Relaxed structures from a DFT study of rutile TiO2 with 2 Al for Ti and 1 O vacancy in 16 formula units; lowest arrangement found, (100) film at -1% biaxial strain

They can include metastable forms, forms that only their symmetry keeps from distorting, and reference structures, such as a clean host or a free molecule. Many lattices were held, and may come from another functional. Learned potentials proposed many of the starting structures, and made any amorphous part.

A crystal, started in the rutile structure (Al2Ti14O31), relaxed in PBEsol while clamped as a (100) film:
{"group": "Cm", "cell": {"a": 12.837, "b": 11.614, "c": 9.069, "beta": 133.79}, "sites": [["Al", "4b", 0.2489, 0.1214, 0.4907], ["O", "2a", 0.1561, 0, 0.3008], ["O", "2a", 0.1563, 0.5, 0.8024], ["O", "2a", 0.1576, 0, 0.8023], ["O", "2a", 0.3382, 0, 0.6752], ["O", "2a", 0.3431, 0.5, 0.6846], ["O", "2a", 0.3443, 0, 0.1929], ["O", "2a", 0.351, 0.5, 0.1935], ["O", "4b", 0.0966, 0.1272, 0.9927], ["O", "4b", 0.099, 0.1252, 0.4923], ["O", "4b", 0.1, 0.3757, 0.4907], ["O", "4b", 0.1044, 0.3809, 0.0092], ["O", "4b", 0.1565, 0.2502, 0.8022], ["O", "4b", 0.1641, 0.2489, 0.3165], ["O", "4b", 0.3477, 0.2498, 0.1936], ["O", "4b", 0.3548, 0.2363, 0.7075], ["O", "4b", 0.4025, 0.3756, 0.4997], ["O", "4b", 0.4047, 0.1248, 0.5012], ["O", "4b", 0.4077, 0.3727, 0.0025], ["O", "4b", 0.4148, 0.1199, 0.0171], ["Ti", "2a", 0.0061, 0, 0.4956], ["Ti", "2a", 0.014, 0, 0.0215], ["Ti", "2a", 0.4745, 0, 0.9444], ["Ti", "2a", 0.4969, 0, 0.4954], ["Ti", "4b", 0.0015, 0.2502, 0.4961], ["Ti", "4b", 0.0214, 0.2547, 0.0353], ["Ti", "4b", 0.2504, 0.1249, 0.9975], ["Ti", "4b", 0.2539, 0.3753, 0.9978], ["Ti", "4b", 0.2778, 0.3573, 0.5497]]}

A crystal, started in the rutile structure (Al2Ti14O31), relaxed in r2SCAN+rVV10 while clamped as a (100) film:
{"group": "Cm", "cell": {"a": 12.813, "b": 11.645, "c": 9.046, "beta": 133.8}, "sites": [["Al", "4b", 0.2492, 0.1212, 0.4912], ["O", "2a", 0.1561, 0.5, 0.8022], ["O", "2a", 0.1566, 0, 0.3016], ["O", "2a", 0.158, 0, 0.8021], ["O", "2a", 0.3382, 0, 0.6753], ["O", "2a", 0.3434, 0.5, 0.6855], ["O", "2a", 0.3435, 0, 0.1929], ["O", "2a", 0.3516, 0.5, 0.1935], ["O", "4b", 0.0963, 0.1272, 0.9919], ["O", "4b", 0.0994, 0.1252, 0.4923], ["O", "4b", 0.0996, 0.3758, 0.4897], ["O", "4b", 0.105, 0.3809, 0.0103], ["O", "4b", 0.1565, 0.2503, 0.8019], ["O", "4b", 0.1643, 0.2477, 0.3167], ["O", "4b", 0.3475, 0.2498, 0.1935], ["O", "4b", 0.3544, 0.2361, 0.7071], ["O", "4b", 0.4022, 0.3756, 0.4992], ["O", "4b", 0.4046, 0.1248, 0.5018], ["O", "4b", 0.4075, 0.3728, 0.0024], ["O", "4b", 0.4154, 0.1198, 0.0184], ["Ti", "2a", 0.0066, 0, 0.4952], ["Ti", "2a", 0.0141, 0, 0.0214], ["Ti", "2a", 0.4749, 0, 0.9451], ["Ti", "2a", 0.4961, 0, 0.495], ["Ti", "4b", 0.0012, 0.2502, 0.4956], ["Ti", "4b", 0.0213, 0.2545, 0.0353], ["Ti", "4b", 0.2503, 0.1249, 0.9973], ["Ti", "4b", 0.2537, 0.3753, 0.9976], ["Ti", "4b", 0.2777, 0.3574, 0.5496]]}

A crystal, started in the rutile structure (Al2Ti14O31), relaxed in LDA while clamped as a (100) film:
{"group": "Cm", "cell": {"a": 12.728, "b": 11.533, "c": 8.982, "beta": 133.8}, "sites": [["Al", "4b", 0.249, 0.1214, 0.4906], ["O", "2a", 0.156, 0, 0.3], ["O", "2a", 0.1563, 0.5, 0.8016], ["O", "2a", 0.1576, 0, 0.8015], ["O", "2a", 0.3381, 0, 0.6757], ["O", "2a", 0.3436, 0.5, 0.6863], ["O", "2a", 0.3439, 0, 0.1932], ["O", "2a", 0.351, 0.5, 0.1937], ["O", "4b", 0.0961, 0.1273, 0.9914], ["O", "4b", 0.099, 0.1253, 0.4915], ["O", "4b", 0.0999, 0.3758, 0.49], ["O", "4b", 0.1046, 0.3811, 0.0091], ["O", "4b", 0.1564, 0.2502, 0.8015], ["O", "4b", 0.1645, 0.2491, 0.3166], ["O", "4b", 0.3475, 0.2499, 0.1939], ["O", "4b", 0.3551, 0.2358, 0.7088], ["O", "4b", 0.4025, 0.3758, 0.5001], ["O", "4b", 0.4047, 0.1249, 0.5017], ["O", "4b", 0.4076, 0.3725, 0.0028], ["O", "4b", 0.4151, 0.1199, 0.0184], ["Ti", "2a", 0.0063, 0, 0.4959], ["Ti", "2a", 0.0128, 0, 0.0193], ["Ti", "2a", 0.475, 0, 0.9459], ["Ti", "2a", 0.4972, 0, 0.4959], ["Ti", "4b", 0.0017, 0.2502, 0.4964], ["Ti", "4b", 0.0207, 0.2544, 0.0339], ["Ti", "4b", 0.2507, 0.1249, 0.9977], ["Ti", "4b", 0.2537, 0.3753, 0.998], ["Ti", "4b", 0.2778, 0.3572, 0.5498]]}
